Relaxed point defects in LiInMgBeTe4 (I-4)

Each is one defect in a periodic cell, named by the atoms that it adds and removes. Nearby atoms may have rearranged, and its site needn't be the most stable one. Unless it was free, the lattice is the bulk crystal's, which may come from another functional.

Mg in place of one Te atom (Be6In6Li6Mg7Te23, charge +3, atomic moments summing to 0.3 μB), relaxed in r2SCAN+rVV10:
48
Lattice="3.1242 -9.3727 -6.108 3.1242 9.3727 -6.108 9.3727 -3.1242 6.108" pbc="T T T"
Mg 6.659 0.296 -9.477
Mg 6.193 -3.282 -9.225
Be 9.702 -0.386 -8.794
Te 4.622 1.419 -7.754
Te 4.424 -4.809 -7.705
Te 7.904 -1.536 -7.678
In 6.526 -5.947 -6.389
Li 3.138 3.134 -6.127
In 6.202 6.219 -6.103
Li 9.442 -3.231 -5.97
In 6.282 0.035 -5.87
Te 13.975 -4.53 -4.473
Te 11.083 -1.722 -4.479
Te 4.811 4.438 -4.48
Te 7.679 -4.53 -4.368
Te 4.754 -1.747 -4.445
Te 7.809 1.785 -4.415
Be 12.474 -3.13 -3.066
Mg 3.094 0.029 -3.058
Mg 9.417 -6.297 -3.042
Mg 2.958 -5.915 -2.962
Be 6.216 -3.063 -3.006
Mg 9.42 -0.026 -3.013
Be 6.301 3.127 -3.036
Te 11.052 -10.761 -1.73
Te 11.102 -4.554 -1.654
Te 1.405 -1.668 -1.65
Te 11.195 1.663 -1.675
Te 7.589 -7.913 -1.62
Te 4.891 -4.565 -1.594
Te 7.628 -1.63 -1.621
Te 4.923 1.622 -1.638
Te 7.642 4.644 -1.644
Li 12.202 6.093 -0.348
In 9.371 3.064 -0.155
In 9.387 -9.353 0
Li 6.254 -6.236 0
Li 12.508 -6.147 -0.043
In 9.365 -3.104 -0.015
Li 6.316 0.03 0.045
Te 10.798 -7.506 1.524
Te 7.895 -4.827 1.596
Te 10.867 -1.376 1.583
Te 4.519 -1.318 1.553
Te 7.989 1.429 1.612
Be 9.35 -6.182 3.01
Mg 6.222 -3.084 2.956
Be 9.408 -0.03 2.978

In in place of one Te atom (Be6In7Li6Mg6Te23, charge +1), loosely relaxed in r2SCAN+rVV10:
48
Lattice="3.1242 -9.3727 -6.108 3.1242 9.3727 -6.108 9.3727 -3.1242 6.108" pbc="T T T"
Mg 6.296 -3.087 -9.261
Be 9.527 -0.189 -8.646
Mg 5.805 3.476 -8.557
Te 4.417 -4.661 -7.994
Te 7.983 -1.632 -7.554
Te 4.483 1.299 -7.644
In 5.693 -6.651 -6.581
Li 3.229 -9.206 -6.139
In 6.286 -0.075 -5.986
Li 9.414 3.1 -6.018
Li 9.211 -3.46 -5.88
In 12.619 -0.139 -5.923
Te 7.306 -5.016 -4.465
Te 14.029 -4.417 -4.535
Te 4.761 -1.865 -4.505
Te 7.755 1.714 -4.45
Te 4.821 4.513 -4.541
Te 11.008 -1.848 -4.429
In 5.445 -7.681 -3.972
Mg 3.142 -0.017 -3.19
Mg 9.331 -6.36 -3.077
Be 6.2 -3.278 -3.096
Be 12.471 -3.225 -3.05
Be 6.281 3.143 -3.101
Mg 9.395 -0.039 -3.018
Te 4.837 1.676 -1.799
Te 11.156 -10.77 -1.665
Te 11.054 -4.677 -1.659
Te 7.591 -1.762 -1.727
Te 1.411 -1.584 -1.625
Te 11.138 1.678 -1.633
Te 7.617 4.636 -1.649
Te 4.865 -4.578 -1.475
Te 7.777 -7.986 -1.365
Li 6.188 -0.005 -0.183
Li 12.487 -6.313 -0.063
In 9.344 -3.153 -0.055
Li 12.462 -0.026 0.007
In 9.403 3.19 -0.046
In 3.116 -2.996 0.073
Te 7.837 1.4 1.439
Te 10.773 -1.389 1.568
Te 10.859 -7.586 1.694
Te 7.888 -4.804 1.671
Te 4.513 -1.171 1.681
Be 9.287 0.084 2.894
Be 9.35 -6.18 3.083
Mg 6.223 -3.034 3.074
